Relaxed structures: amorphous Hf oxynitride with 11% N

A learned potential made each cell by melting and quenching, and DFT then relaxed it at 0 K.

A cell of the glass, with its volume free (Hf36N8O60), relaxed in r2SCAN+rVV10:
104
Lattice="10.9546 0 0 0 10.9546 0 0 0 10.9546" pbc="T T T"
O 2.329 5.652 0.079
O 3.396 0.425 0.234
Hf 0.129 4.586 0.418
O 6.686 2.006 0.459
Hf 4.417 6.225 0.458
O 8.686 8.829 0.606
Hf 2.849 2.179 0.77
Hf 10.772 9.361 0.815
O 6.25 10.53 0.922
N 6.153 4.69 1.018
O 5.989 7.488 1.108
O 9.496 5.603 1.236
Hf 7.546 6.123 1.192
O 10.155 2.643 1.3
Hf 7.053 9.019 2.001
O 4.529 2.304 2.143
O 0.703 4.663 2.334
O 0.137 7.887 2.251
Hf 6.42 1.176 2.401
O 3.982 5.591 2.384
O 0.336 10.404 2.414
O 1.9 2.096 2.576
Hf 5.443 4.115 2.847
O 8.165 7.404 2.788
Hf 10.952 2.812 3.136
Hf 10.28 6.196 3.113
O 2.999 8.252 3.15
O 7.885 10.819 3.105
O 6.953 2.812 3.448
O 5.037 0.354 3.67
O 6.696 5.443 3.695
N 6.021 8.803 3.685
Hf 1.158 9.089 3.68
O 9.59 4.237 3.816
Hf 3.411 1.549 3.903
Hf 3.082 6.436 3.945
O 2.584 10.652 4.029
O 10.089 1.412 4.346
O 3.985 3.693 4.261
N 1.035 6.46 4.297
Hf 4.253 9.417 4.452
Hf 7.022 7.314 4.63
Hf 9.056 10.703 4.789
O 9.121 6.479 4.851
O 10.448 9.196 4.929
O 0.977 3.178 5.001
Hf 7.963 4.349 5.056
O 4.583 7.279 5.154
O 2.288 8.529 5.749
Hf 1.005 5.044 5.774
O 3.9 1.688 5.857
O 2.935 5.422 5.857
N 7.894 8.848 5.971
O 6.364 3.265 6.089
O 0.978 0.412 6.197
Hf 4.383 3.786 6.231
O 7.154 5.869 6.203
Hf 10.806 2.043 6.411
Hf 9.712 7.789 6.353
O 4.571 9.88 6.431
N 8.939 0.756 6.592
N 9.124 3.555 6.666
O 6.353 0.614 7.041
O 10.886 6.197 6.97
Hf 3.772 7.134 7.104
Hf 1.516 9.749 7.146
O 4.936 5.408 7.238
Hf 6.436 9.554 7.262
Hf 7.554 2.268 7.456
O 0.752 3.77 7.574
Hf 4.333 0.936 7.654
O 3.506 2.998 7.91
O 5.612 7.782 7.885
N 10.59 9.064 7.85
O 8.745 6.713 8.035
Hf 9.881 4.821 8.198
Hf 6.642 5.994 8.212
Hf 9.583 10.801 8.317
O 2.689 0.026 8.39
O 10.837 1.42 8.423
O 2.621 5.99 8.377
O 2.665 8.453 8.384
O 7.229 4.063 8.687
O 5.672 1.904 9
O 7.807 9.718 8.953
Hf 2.288 4.102 9.139
O 5.187 10.324 9.102
O 8.302 1.384 9.261
O 0.469 5.443 9.511
O 5.228 5.529 9.711
Hf 8.907 8.024 9.687
Hf 1.69 7.199 9.833
O 9.626 3.792 9.931
Hf 3.351 9.799 10.003
Hf 6.666 0.415 10.084
Hf 5.89 3.596 10.232
O 7.656 6.559 10.178
Hf 10.283 1.929 10.36
O 10.676 7.631 10.4
O 3.868 3.473 10.546
O 10.096 10.843 10.47
N 1.248 2.881 10.561
O 3.663 7.881 10.639
O 1.538 9.238 10.719

A cell of the glass, with its volume free (Hf33N6O57), relaxed in r2SCAN+rVV10:
96
Lattice="10.6581 0 0 0 10.6581 0 0 0 10.6581" pbc="T T T"
O 0.813 3.724 0.028
O 10.021 0.375 0.196
O 8.843 3.324 0.281
O 6.199 3.339 0.377
N 8.103 5.854 0.366
O 0.027 6.37 0.482
O 5.401 7.366 0.458
O 8.012 8.791 0.603
Hf 1.044 10.042 0.886
O 5.715 10.255 0.939
O 2.833 7.678 1.004
O 7.719 1.05 1.065
O 2.966 5.156 1.119
O 2.909 10.177 1.521
Hf 9.645 1.831 1.605
Hf 2.326 3.239 1.559
Hf 5.595 1.825 1.681
Hf 9.051 7.249 1.659
Hf 4.5 8.874 1.706
Hf 7.513 4.325 1.751
O 0.199 8.467 1.794
O 1.04 1.359 1.891
Hf 1.475 6.342 1.92
O 3.708 1.839 2.332
Hf 7.643 10.026 2.421
O 0.901 4.375 2.588
O 9.026 3.412 2.861
N 6.035 3.454 2.881
O 7.708 5.939 3.001
O 10.273 6.399 3.141
O 6.106 8.824 3.103
O 9.247 0.605 3.215
O 6.322 0.713 3.329
Hf 2.545 0.47 3.417
N 8.599 8.426 3.392
O 4.903 6.566 3.573
O 1.927 7.188 3.692
O 3.798 9.466 3.683
O 3.105 3.89 3.83
O 0.975 9.909 3.886
Hf 10.115 4.624 4.022
Hf 4.991 4.541 4.146
Hf 10.655 8.177 4.192
Hf 6.926 7.316 4.281
O 1.31 1.645 4.61
Hf 3.564 7.643 4.745
Hf 5.368 10.493 4.829
O 3.741 1.005 5.039
Hf 10.346 0.523 5.106
O 0.67 3.906 5.448
Hf 2.618 2.934 5.561
O 6.249 5.459 5.579
O 5.443 8.529 5.606
O 9.679 9.351 5.598
O 8.893 4.674 5.735
O 4.622 3.408 5.834
O 0.157 6.899 5.886
O 7.981 7.351 6.076
O 2.315 8.503 6.122
O 9.446 1.824 6.279
O 6.232 0.667 6.35
N 3.81 6.444 6.362
Hf 10.067 3.546 6.994
O 2.484 4.412 7.043
Hf 7.61 5.616 7.036
O 0.691 10.647 7.056
Hf 1.771 6.505 7.2
Hf 9.576 8.179 7.268
Hf 4.568 4.808 7.359
O 3.062 2.071 7.626
Hf 4.936 8.062 7.607
Hf 4.965 1.377 7.654
O 4.15 10.079 7.694
Hf 2.198 9.482 7.89
O 5.966 3.322 7.971
O 0.684 7.988 8.181
O 0.48 5.084 8.326
O 0.367 2.415 8.413
O 8.561 4.161 8.37
N 5.918 6.256 8.364
O 8.671 6.776 8.496
O 8.996 9.61 8.587
Hf 10.325 0.549 8.735
N 3.203 7.672 8.703
O 6.398 8.921 8.898
O 8.436 1.321 9.003
Hf 2.117 3.367 9.023
O 3.602 4.819 9.183
O 5.969 1.128 9.386
Hf 7.262 2.86 9.421
O 1.387 10.284 9.594
Hf 7.069 7.168 9.823
Hf 7.416 10.385 9.882
Hf 9.914 4.926 10.012
Hf 3.785 6.484 10.303
O 3.089 2.513 10.503

A cell of the glass, with its volume free (Hf35N8O58), relaxed in r2SCAN+rVV10:
101
Lattice="10.7526 0 0 0 10.7526 0 0 0 10.7526" pbc="T T T"
O 6.27 3.59 0.117
Hf 1.51 9.491 0.074
Hf 1.526 3.318 0.236
O 6.914 6.044 0.209
O 10.463 0.071 0.298
Hf 10.315 6.691 0.331
O 7.829 0.68 0.409
Hf 5.126 8.549 0.441
O 2.888 1.895 0.516
Hf 8.611 9.54 0.554
O 8.905 2.966 0.74
O 5.299 1.423 0.926
O 0.4 4.942 0.882
O 7.05 8.612 1.129
Hf 7.076 2.314 1.42
O 10.235 8.404 1.407
Hf 3.735 0.443 1.735
O 0.428 2.428 1.703
Hf 3.498 5.911 1.758
O 2.241 7.569 1.781
O 1.82 10.44 1.944
O 9.058 6.1 2.005
O 5.225 7.075 2.036
Hf 6.933 5.867 2.14
O 4.832 9.574 2.23
Hf 9.763 4.04 2.257
O 2.499 4.14 2.336
O 8.866 10.072 2.548
Hf 0.066 0.531 2.629
O 7.691 3.986 2.647
O 5.198 4.627 2.642
O 6.56 1.713 3.331
Hf 9.466 8.099 3.448
O 9.26 1.617 3.533
O 0.348 6.873 3.527
O 3.847 1.565 3.642
O 7.155 7.346 3.728
Hf 1.893 8.25 3.708
O 3.61 6.785 3.787
Hf 5.203 8.254 3.757
O 0.307 9.486 3.779
Hf 7.733 0.171 4.024
Hf 2.41 3.099 3.987
O 1.037 1.615 4.149
Hf 5.729 3.423 4.214
O 10.319 4.068 4.19
O 3.469 9.402 4.478
O 6.046 9.971 4.527
O 1.918 4.845 4.858
O 8.809 9.379 4.943
O 6.752 4.78 5.118
O 9.206 6.766 5.153
Hf 4.338 0.253 5.329
Hf 0.254 5.815 5.259
Hf 10.045 2.244 5.374
N 4.028 3.855 5.37
Hf 3.456 5.925 5.612
Hf 7.336 6.506 5.745
N 1.776 7.332 5.675
O 5.306 7.244 5.814
O 8.196 0.847 5.86
O 5.763 1.98 6.045
O 10.71 0.652 6.627
N 8.743 3.222 6.577
O 0.622 3.227 6.715
N 3.088 1.057 6.8
Hf 9.184 9.986 6.825
O 5.114 10.122 6.966
Hf 4.201 2.828 7.2
N 7.764 8.307 7.208
Hf 7.404 1.984 7.39
O 0.023 5.943 7.381
O 8.023 5.6 7.535
O 10.544 8.635 7.496
O 2.827 5.873 7.625
Hf 1.627 7.647 7.676
Hf 5.789 8.376 7.667
Hf 1.349 1.579 7.843
Hf 9.902 4.079 8.025
O 3.389 8.504 8.038
Hf 9.205 7.194 8.191
O 8.545 0.524 8.417
N 5.262 4.071 8.54
O 5.768 6.594 8.644
Hf 3.845 10.452 8.669
O 5.108 1.41 8.763
O 2.813 2.876 8.784
O 8.14 3.101 9.021
O 1.696 10.629 9.036
Hf 4.05 5.672 9.144
N 0.198 2.737 9.377
Hf 7.056 4.922 9.37
O 5.663 9.352 9.399
O 9.36 5.548 9.606
O 1.021 7.633 9.851
O 9.051 8.097 9.943
Hf 9.365 1.613 10.068
Hf 4.549 2.703 10.23
O 3.347 4.518 10.735
O 3.979 6.935 10.691
N 3.513 9.904 10.738

A cell of the glass, with its volume free (Hf33N6O57), relaxed in r2SCAN+rVV10:
96
Lattice="10.5162 0 0 0 10.5162 0 0 0 10.5162" pbc="T T T"
O 5.52 6.205 0.033
O 9.077 8.472 -0.001
O 7.213 1.128 0.135
Hf 7.323 7.401 0.214
O 8.332 5.512 0.364
O 2.958 1.624 0.56
Hf 4.045 7.564 0.662
Hf 5.629 10.498 0.695
Hf 1.748 3.2 0.934
O 0.8 9.362 1.079
O 3.837 9.584 1.127
Hf 9.325 10.071 1.258
O 10.488 6.787 1.369
Hf 7.029 2.728 1.482
O 2.279 7.409 1.511
O 7.24 9.319 1.542
Hf 2.25 0.1 1.834
O 0.697 1.559 1.762
O 5.443 1.626 2.019
O 8.53 1.25 2.129
O 0.346 4.107 2.17
O 2.897 4.186 2.302
Hf 9.239 5.593 2.276
O 4.951 7.215 2.404
O 8.401 3.8 2.543
O 5.775 4.139 2.534
O 7.624 6.822 2.474
Hf 0.943 7.897 3.067
Hf 9.834 2.352 3.162
N 9.589 9.063 3.224
O 3.158 1.169 3.338
Hf 4.259 2.872 3.255
Hf 5.963 5.925 3.478
O 2.283 9.386 3.49
Hf 7.332 8.851 3.553
Hf 1.555 4.88 3.768
O 10.395 6.23 3.869
O 5.636 10.096 3.878
O 2.409 6.62 4.226
O 0.21 1.086 4.545
O 8.228 2.215 4.55
O 2.591 3.482 4.741
O 10.495 3.723 4.706
O 6.642 7.423 4.763
Hf 3.759 10.226 4.754
N 5.163 2.479 4.981
O 4.656 5.401 4.986
O 7.902 10.124 5.001
O 7.129 4.89 5.332
Hf 9.858 9.813 5.254
Hf 6.588 1.063 5.358
O 0.818 8.489 5.697
Hf 1.385 2.314 5.818
Hf 8.721 3.598 5.89
O 3.328 8.669 6
O 2.433 0.61 6.065
Hf 3.53 6.69 6.065
Hf 5.47 3.963 6.325
O 5.163 0.043 6.44
N 8.83 8.21 6.5
O 1.739 5.917 6.748
Hf 7.3 6.781 6.679
O 7.178 2.463 6.809
O 9.132 5.426 6.891
Hf 10.491 7.042 6.93
O 10.23 2.73 6.959
O 5.43 7.496 7.14
O 10.179 0.112 7.212
Hf 1.841 9.603 7.442
O 2.313 3.049 7.519
O 4.021 5.211 7.564
O 6.711 4.942 7.943
O 5.008 2.883 8.072
Hf 5.238 9.347 8.087
O 7.256 10.351 8.148
N 0.478 8.359 8.439
Hf 1.99 4.839 8.514
Hf 8.938 9.165 8.475
O 3.331 8.977 8.612
O 1.736 0.74 8.718
Hf 10.363 1.719 8.715
N 7.891 7.166 8.744
Hf 6.713 1.804 8.8
Hf 3.385 1.886 9.042
O 8.648 2.985 9.017
Hf 8.662 5.075 8.98
O 0.142 5.794 9.011
N 4.979 0.64 9.349
Hf 5.118 4.752 9.308
O 0.821 3.316 9.691
O 2.647 6.443 9.738
O 9.573 0.305 9.824
O 3.313 3.862 9.916
O 5.724 8.651 10.106
O 6.303 3.438 10.247
Hf 0.924 7.498 10.308

A cell of the glass, with its volume free (Hf35N8O58), relaxed in r2SCAN+rVV10:
101
Lattice="10.7261 0 0 0 10.7261 0 0 0 10.7261" pbc="T T T"
Hf 2.76 0.884 0.137
N 1.405 3.996 0.121
O 6.41 2.252 0.16
O 0.607 8.336 0.181
O 8.409 0.85 0.315
Hf 8.403 4.814 0.533
N 4.335 4.558 0.675
Hf 0.122 2.647 0.776
Hf 6.52 0.539 1.157
Hf 9.634 7.759 1.32
O 7.767 6.612 1.437
Hf 2.248 8.424 1.4
O 4.461 0.734 1.489
Hf 5.335 6.071 1.576
N 4.376 8.063 1.617
O 2.157 2.172 1.706
N 1.826 6.29 1.687
Hf 2.743 4.159 1.879
O 9.846 9.735 1.861
O 9.384 3.928 2.032
O 1.964 10.407 2.14
O 6.69 4.532 2.255
O 10.425 1.553 2.438
O 7.251 1.738 2.911
O 6.411 10.033 2.892
O 9.619 6.839 3.145
Hf 3.233 1.029 3.166
O 3.916 5.502 3.151
O 4.077 2.837 3.291
O 0.985 8.316 3.283
Hf 0.285 10.57 3.36
Hf 9.093 2.56 3.549
Hf 7.843 5.882 3.49
Hf 5.03 8.664 3.5
O 1.512 4.296 3.628
Hf 5.985 3.146 3.761
Hf 1.936 6.36 3.79
N 6.077 6.837 3.763
O 3.745 10.191 4.323
O 1.598 1.397 4.37
O 9.153 0.756 4.532
O 7.843 4.029 4.514
O 8.225 8.86 4.502
Hf 7.302 0.032 4.651
O 3.482 7.636 4.655
Hf 10.066 7.961 4.86
O 10.163 3.291 5.048
Hf 4.675 5.921 5.132
O 6.056 1.647 5.207
O 0.178 9.812 5.265
Hf 1.442 3.186 5.375
O 5.279 4.026 5.437
O 8.508 6.353 5.424
O 0.619 6.543 5.409
O 5.646 9.026 5.513
O 2.795 5.208 5.598
Hf 7.318 8.007 6.19
Hf 3.627 9.398 6.309
Hf 9.142 4.507 6.407
O 5.898 6.496 6.637
O 7.476 10.228 6.635
O 2.946 2.82 6.762
O 9.402 8.304 6.81
Hf 4.936 2.49 6.858
O 4.569 0.407 6.959
O 0.384 4.391 7.018
Hf 10.661 0.021 7.103
Hf 1.714 5.986 7.127
O 0.624 1.836 7.184
O 2.697 7.735 7.201
O 1.931 10.135 7.322
O 8.268 3.179 7.46
O 5.221 4.245 8.11
O 8.483 5.849 8.062
Hf 6.11 10.373 8.094
O 4.62 8.96 8.194
O 7.204 8.072 8.261
O 6.22 1.687 8.357
Hf 6.449 5.908 8.518
O 9.094 0.612 8.59
Hf 1.767 2.905 8.64
O 0.552 6.946 8.577
O 2.332 4.888 8.677
Hf 9.287 7.65 8.712
O 10.646 9.443 8.717
Hf 1.848 8.722 8.873
Hf 8.039 2.215 9.224
N 3.478 2.119 9.416
O 7.024 4.421 9.861
Hf 5.03 3.37 9.972
O 2.896 7.243 10.004
N 0.748 1.17 10.198
O 9.412 3.355 10.184
O 5.69 6.728 10.219
Hf 4.678 8.51 10.234
O 6.043 10.088 10.224
Hf 1.33 5.941 10.383
O 8.761 8.663 10.404
N 2.918 9.662 10.394
Hf 9.91 10.445 10.421
O 9.863 6.145 10.667

A cell of the glass, with its volume free (Hf36N8O60), relaxed in r2SCAN+rVV10:
104
Lattice="10.8266 0 0 0 10.8266 0 0 0 10.8266" pbc="T T T"
O 9.77 1.141 0.236
O 6.601 5.807 0.348
O 4.634 3.806 0.36
O 7.123 3.202 0.648
O 4.465 7.837 0.632
Hf 2.558 4.18 0.653
Hf 8.396 7.159 1.068
O 9.523 8.807 1.138
Hf 5.849 10.075 1.062
O 2.078 6.164 1.315
O 7.941 10.658 1.649
O 5.913 1.232 1.67
Hf 0.192 2.083 1.657
O 2.241 8.722 1.713
O 0.471 10.795 1.913
Hf 5.69 4.705 2.02
O 9.392 3.348 2.117
O 2.263 1.79 2.24
Hf 7.809 1.96 2.197
O 9.943 6.192 2.22
O 4.212 10.162 2.336
O 1.115 4.002 2.354
O 3.682 4.155 2.421
O 7.452 6.092 2.554
Hf 2.313 10.662 2.641
Hf 4.057 8.076 2.671
N 6.118 8.736 2.728
Hf 9.671 9.856 2.848
Hf 1.048 6.013 3.065
O 9.655 1.136 3.206
N 6.938 3.64 3.329
N 4.909 6.238 3.328
Hf 8.848 4.828 3.43
Hf 2.639 3.14 3.803
O 2.525 7.32 3.944
Hf 6.609 7.215 4.017
O 0.165 8.644 4.032
O 7.47 1.167 4.173
N 8.252 8.896 4.231
O 5.028 1.088 4.424
Hf 6.383 10.2 4.355
N 1.919 4.882 4.687
O 10.443 5.931 4.687
N 2.212 10.78 4.705
O 0.952 2.425 4.93
O 4.287 3.624 4.88
O 9.441 3.615 4.961
Hf 6.187 2.718 5.069
Hf 3.755 5.771 5.127
O 8.021 6.135 5.092
N 4.584 9.252 5.149
Hf 9.262 1.601 5.209
Hf 9.547 7.734 5.321
Hf 1.851 8.724 5.388
Hf 0.308 4.254 5.868
O 5.572 6.84 5.853
O 10.224 0.065 5.981
Hf 4.039 0.32 5.953
Hf 1.134 1.003 6.415
O 6.248 4.268 6.425
O 6.81 10.342 6.355
O 7.83 2.088 6.482
N 2.985 7.286 6.494
O 0.274 8.216 6.719
O 5.367 1.823 6.891
Hf 7.1 6.041 7.036
O 2.9 1.588 7.119
O 3.47 4.744 7.145
O 8.7 7.463 7.139
Hf 4.698 8.353 7.053
O 2.18 9.929 7.1
O 10.783 2.624 7.226
O 0.487 5.458 7.538
Hf 7.021 0.832 7.832
Hf 4.916 3.562 7.886
O 4.598 10.31 7.895
O 8.565 5.117 8.048
Hf 2.375 6.128 8.08
O 6.355 7.747 8.135
Hf 9.89 6.676 8.517
Hf 0.683 9.346 8.48
O 0.953 0.59 8.646
O 8.926 0.731 8.687
O 5.932 5.301 8.757
Hf 3.16 0.397 9.007
O 6.587 2.757 8.997
O 3.842 7.546 8.987
Hf 10.403 2.097 9.248
O 9.7 8.953 9.237
O 3.949 2.308 9.261
O 0.999 7.367 9.254
O 9.455 3.624 9.907
Hf 7.682 4.397 9.863
O 2.803 5.421 9.923
Hf 5.679 7.124 9.905
O 2.162 9.561 9.875
O 6.804 0.225 10.003
O 8.968 6.265 10.254
Hf 8.676 10.307 10.441
O 4.343 0.216 10.655
Hf 5.477 2.033 10.66
O 1.132 2.761 10.729
Hf 2.497 7.722 10.783
O 7.061 8.512 10.814
